Relaxed point defects in MgIn2GeN4 (I-42m)

Each is one defect in a periodic cell, named by the atoms that it adds and removes. Nearby atoms may have rearranged, and its site needn't be the most stable one. Unless it was free, the lattice is the bulk crystal's, which may come from another functional.

One interstitial As atom (AsGe8In16Mg8N32), relaxed in r2SCAN with the lattice free:
65
Lattice="-9.8027 0.0152 -0.0187 0.0153 -9.7251 0.0514 -4.891 4.8205 9.3454" pbc="T T T"
Mg -4.86 -4.857 0.026
Mg -0.088 -4.872 0.027
Mg -7.932 -0.007 0.016
Mg -4.937 -0.001 -0.006
Ge -7.298 -2.599 0.09
Ge -2.595 -2.484 0.058
N -8.523 -6.181 0.999
N -6.371 -8.469 1.059
N -1.574 -8.403 1.07
N -3.666 -6.184 1.109
N -6.153 -3.676 1.079
N -1.401 -3.539 1.067
N -3.688 -1.336 1.076
N -8.16 -1.519 1.332
In -9.82 -7.352 2.299
In -9.833 -2.402 2.314
In -4.965 -7.356 2.384
In -7.382 -4.909 2.355
In -2.485 -4.89 2.385
In -4.957 -2.475 2.413
In -2.551 -0.068 2.401
In -7.309 -0.014 2.643
N -10.956 -6.038 3.6
N -8.712 -3.779 3.589
N -10.976 -1.116 3.63
N -6.09 -6.044 3.658
N -3.809 -3.792 3.683
N -8.758 1.143 3.663
N -3.85 1.082 3.659
N -5.993 -1.167 3.779
Ge -9.808 -4.902 4.603
Mg -2.506 2.378 4.639
Ge -4.973 -4.906 4.676
Mg -7.407 -2.474 4.667
Mg -2.51 -2.439 4.701
Ge -9.88 0.006 4.689
Mg -7.406 2.434 4.716
Ge -4.902 -0.024 4.788
N -10.902 -3.734 5.584
N -8.757 -5.998 5.732
N -3.854 -6.04 5.727
N -6.091 -3.773 5.659
N -8.722 -1.118 5.678
N -11.004 1.124 5.719
N -3.822 -1.162 5.809
N -6.056 1.124 5.77
In -12.194 -4.896 6.751
In -7.452 -4.812 6.964
In -9.872 -2.428 6.961
In -12.296 -0.013 7.027
In -7.401 -0.025 7.002
In -9.878 2.432 7.016
In -4.969 -2.573 7.102
In -4.929 2.427 7.086
N -13.001 -3.382 8.061
N -8.609 -3.557 8.303
N -6.316 -1.343 8.336
N -11.036 -1.213 8.308
N -8.556 1.282 8.292
N -6.498 3.472 8.279
N -11.283 3.559 8.342
N -13.426 1.28 8.37
As -5.525 -4.653 9.07
Ge -7.512 -2.413 9.323
Ge -12.158 -2.306 9.303
